Relaxed surfaces of ScRhSb (F-43m)

Miller indices refer to the conventional cell with roughly a = 6.3 Å. A slab's termination, or an adsorbate's site, needn't be the most stable one. Unless it was free, the lattice is the bulk crystal's, which may come from another functional.

A (110) slab (4 Rh, 4 Sb and 4 Sc atoms), relaxed in RPBE:
12
Lattice="4.5046 0 0 0 6.3704 0 0 0 21.6569" pbc="T T F"
Sb 0 3.137 7.4
Sc 0 0.036 7.595
Rh 2.252 1.651 7.616
Rh 0 4.774 9.612
Sc 2.252 3.149 9.697
Sb 2.252 6.365 9.743
Sb 0 3.18 11.914
Rh 2.252 1.588 12.045
Sc 0 6.334 11.96
Rh 0 4.836 14.041
Sc 2.252 3.221 14.062
Sb 2.252 6.322 14.257

A (110) slab with O added as an adsorbate (1 O, 8 Rh, 8 Sb and 8 Sc atoms), relaxed in RPBE with the first 12 atoms held:
25
Lattice="4.5046 6.3704 0 -4.5046 6.3704 0 0 0 21.6569" pbc="T T F"
Sb 0 3.137 6.15
Sb 0 9.507 6.15
Sc 0 0.036 6.345
Sc 0 6.406 6.345
Rh -2.252 8.021 6.366
Rh 2.252 8.021 6.366
Rh 0 4.774 8.362
Sc -2.252 9.519 8.447
Sc 2.252 9.519 8.447
Rh 0 11.144 8.362
Sb -2.252 6.365 8.493
Sb 2.252 6.365 8.493
Sb 0.002 3.232 10.609
Sc 0.002 6.413 10.63
Sb 0 9.517 10.747
Sc -0.002 12.686 10.693
Rh -2.298 7.932 10.818
Rh 2.299 7.936 10.821
Rh 0.004 5.027 12.689
Rh -0.001 11.122 12.782
Sb -2.318 6.152 12.911
Sb 2.324 6.161 12.924
Sc -1.624 2.93 13.173
Sc 1.669 2.945 13.156
O 0.028 2.554 14.072

A (110) slab (8 Rh, 8 Sb and 8 Sc atoms), relaxed in RPBE with the first 12 atoms held:
24
Lattice="4.5046 6.3704 0 -4.5046 6.3704 0 0 0 21.6569" pbc="T T F"
Sb 0 3.137 6.15
Sb 0 9.507 6.15
Sc 0 0.036 6.345
Sc 0 6.406 6.345
Rh -2.252 8.021 6.366
Rh 2.252 8.021 6.366
Rh 0 4.774 8.362
Sc -2.252 9.519 8.447
Sc 2.252 9.519 8.447
Rh 0 11.144 8.362
Sb -2.252 6.365 8.493
Sb 2.252 6.365 8.493
Sb -0.001 3.179 10.662
Sc 0.004 6.335 10.709
Sb 0 9.551 10.663
Sc -0.005 12.706 10.708
Rh -2.252 7.955 10.801
Rh 2.251 7.961 10.79
Sc -2.253 3.208 12.82
Sc 2.251 3.231 12.812
Rh 0 4.831 12.79
Rh -0.004 11.205 12.79
Sb -2.253 6.314 12.998
Sb 2.25 6.333 13.015
